Relaxed surfaces of Ba2Pd5As3 (Ibam)

Miller indices refer to the conventional cell with roughly a = 10.2 Å, b = 13.0 Å, c = 6.6 Å. A slab's termination, or an adsorbate's site, needn't be the most stable one. Unless it was free, the lattice is the bulk crystal's, which may come from another functional.

A (010) slab (12 As, 8 Ba and 20 Pd atoms), relaxed in RPBE:
40
Lattice="6.6891 0 0 0 10.261 0 0 0 28.1714" pbc="T T F"
Pd 1.672 0 7.872
Pd 5.017 0 7.872
Ba 3.345 2.668 9.022
Ba 0 7.593 9.022
As 0 1.206 9.189
As 3.345 9.055 9.189
Pd 0 3.692 9.562
Pd 3.345 6.569 9.562
As 1.672 5.13 10.825
As 5.017 5.13 10.825
Pd 1.672 0 10.873
Pd 5.017 0 10.873
Pd 3.345 3.857 12.278
Pd 0 6.404 12.278
As 3.345 1.272 12.405
As 0 8.989 12.405
Ba 0 2.596 12.532
Ba 3.345 7.665 12.532
Pd 1.672 0 13.824
Pd 5.017 0 13.824
Pd 1.672 5.13 14.347
Pd 5.017 5.13 14.347
Ba 3.345 2.535 15.64
Ba 0 7.726 15.64
As 0 3.859 15.767
As 3.345 6.402 15.767
Pd 0 1.274 15.893
Pd 3.345 8.987 15.893
As 1.672 0 17.346
As 5.017 0 17.346
Pd 1.672 5.13 17.299
Pd 5.017 5.13 17.299
Pd 3.345 1.439 18.609
Pd 0 8.822 18.609
As 3.345 3.925 18.982
As 0 6.336 18.982
Ba 0 2.463 19.149
Ba 3.345 7.798 19.149
Pd 1.672 5.13 20.299
Pd 5.017 5.13 20.299

A (010) slab with O added as an adsorbate (12 As, 8 Ba, 1 O and 20 Pd atoms), relaxed in RPBE with the first 20 atoms held:
41
Lattice="6.6891 0 0 0 10.261 0 0 0 28.1714" pbc="T T F"
Pd 1.672 0 6.622
Pd 5.017 0 6.622
Ba 3.345 2.668 7.772
Ba 0 7.593 7.772
As 0 1.206 7.939
As 3.345 9.055 7.939
Pd 0 3.692 8.312
Pd 3.345 6.569 8.312
Pd 1.672 0 9.623
Pd 5.017 0 9.623
As 1.672 5.13 9.575
As 5.017 5.13 9.575
Pd 3.345 3.857 11.028
Pd 0 6.404 11.028
As 3.345 1.272 11.155
As 0 8.989 11.155
Ba 0 2.596 11.282
Ba 3.345 7.665 11.282
Pd 1.672 0 12.574
Pd 5.017 0 12.574
Pd 1.493 5.141 13.059
Pd 5.189 5.155 13.092
Ba 3.346 2.678 14.205
Pd 6.651 1.505 14.445
As 3.307 6.262 14.391
Ba 6.672 7.646 14.427
Pd 3.343 8.753 14.518
As 0.039 4.006 14.754
As 1.727 0.113 15.55
As 5.009 0.017 15.706
Pd 4.721 4.935 15.985
Pd 1.894 5.21 16.23
Pd 3.413 1.434 17.044
Pd 0.056 9.265 17.134
Ba 0.045 2.305 17.807
As 0.268 6.527 17.813
As 3.355 3.803 17.895
Ba 3.464 7.854 17.903
O 1.094 8.017 18.612
Pd 5.27 5.068 18.844
Pd 1.494 4.856 19.104

A (010) slab with CO added as an adsorbate (12 As, 8 Ba, 1 C, 1 O and 20 Pd atoms), relaxed in RPBE with the first 20 atoms held:
42
Lattice="6.6891 0 0 0 10.261 0 0 0 28.1714" pbc="T T F"
Pd 1.672 0 6.622
Pd 5.017 0 6.622
Ba 3.345 2.668 7.772
Ba 0 7.593 7.772
As 0 1.206 7.939
As 3.345 9.055 7.939
Pd 0 3.692 8.312
Pd 3.345 6.569 8.312
Pd 1.672 0 9.623
Pd 5.017 0 9.623
As 1.672 5.13 9.575
As 5.017 5.13 9.575
Pd 3.345 3.857 11.028
Pd 0 6.404 11.028
As 3.345 1.272 11.155
As 0 8.989 11.155
Ba 0 2.596 11.282
Ba 3.345 7.665 11.282
Pd 1.672 0 12.574
Pd 5.017 0 12.574
Pd 1.535 5.119 13.133
Pd 5.18 5.108 13.133
Ba 3.359 2.602 14.349
Ba 6.687 7.708 14.367
As 3.38 6.305 14.471
Pd 0.003 1.271 14.613
Pd 3.35 8.875 14.566
As 6.683 3.855 14.692
As 4.941 0.016 15.971
As 1.717 10.246 15.961
Pd 1.822 5.126 16.098
Pd 4.845 5.177 16.331
Pd 3.31 1.438 17.31
Pd 6.645 8.975 17.271
As 6.668 6.488 17.567
Ba 3.29 7.826 17.843
Ba 6.671 2.331 17.852
As 3.33 3.866 17.875
Pd 1.461 5.074 18.931
Pd 5.237 5.061 19.149
C 5.213 4.674 21.011
O 5.239 4.446 22.149

A (010) slab with CO added as an adsorbate (12 As, 8 Ba, 1 C, 1 O and 20 Pd atoms), relaxed in RPBE with the first 20 atoms held:
42
Lattice="6.6891 0 0 0 10.261 0 0 0 28.1714" pbc="T T F"
Pd 1.672 0 6.622
Pd 5.017 0 6.622
Ba 3.345 2.668 7.772
Ba 0 7.593 7.772
As 0 1.206 7.939
As 3.345 9.055 7.939
Pd 0 3.692 8.312
Pd 3.345 6.569 8.312
Pd 1.672 0 9.623
Pd 5.017 0 9.623
As 1.672 5.13 9.575
As 5.017 5.13 9.575
Pd 3.345 3.857 11.028
Pd 0 6.404 11.028
As 3.345 1.272 11.155
As 0 8.989 11.155
Ba 0 2.596 11.282
Ba 3.345 7.665 11.282
Pd 1.672 0 12.574
Pd 5.017 0 12.574
Pd 1.517 5.094 13.166
Pd 5.172 5.094 13.166
Ba 0 7.719 14.319
Ba 3.345 2.584 14.372
As 3.345 6.318 14.475
Pd 0 1.214 14.636
Pd 3.345 8.876 14.561
As 0 3.82 14.707
As 1.756 10.238 16.003
As 4.933 10.238 16.003
Pd 1.846 5.164 16.219
Pd 4.843 5.164 16.219
Pd 3.345 1.487 17.324
Pd 0 8.924 17.258
As 0 6.449 17.44
Ba 0 2.279 17.848
Ba 3.345 7.793 17.865
As 3.345 3.911 18.029
Pd 1.352 5.003 19.083
Pd 5.337 5.003 19.083
C 0 4.765 20.615
O 0 4.619 21.783

A (010) slab (12 As, 8 Ba and 20 Pd atoms), relaxed in RPBE with the first 20 atoms held:
40
Lattice="6.6891 0 0 0 10.261 0 0 0 28.1714" pbc="T T F"
Pd 1.672 0 6.622
Pd 5.017 0 6.622
Ba 3.345 2.668 7.772
Ba 0 7.593 7.772
As 0 1.206 7.939
As 3.345 9.055 7.939
Pd 0 3.692 8.312
Pd 3.345 6.569 8.312
Pd 1.672 0 9.623
Pd 5.017 0 9.623
As 1.672 5.13 9.575
As 5.017 5.13 9.575
Pd 3.345 3.857 11.028
Pd 0 6.404 11.028
As 3.345 1.272 11.155
As 0 8.989 11.155
Ba 0 2.596 11.282
Ba 3.345 7.665 11.282
Pd 1.672 0 12.574
Pd 5.017 0 12.574
Pd 1.509 5.132 13.127
Pd 5.18 5.132 13.127
Ba 3.345 2.548 14.355
As 3.345 6.343 14.403
Ba 0 7.745 14.408
Pd 3.345 8.914 14.629
Pd 0 1.224 14.675
As 0 3.84 14.679
As 1.738 0.001 16.1
As 4.951 0.001 16.1
Pd 1.865 5.109 16.077
Pd 4.824 5.109 16.077
Pd 0 8.898 17.346
Pd 3.345 1.549 17.351
As 0 6.388 17.558
Ba 0 2.432 17.905
As 3.345 3.991 17.912
Ba 3.345 7.781 17.928
Pd 1.498 5.178 19.045
Pd 5.191 5.178 19.045
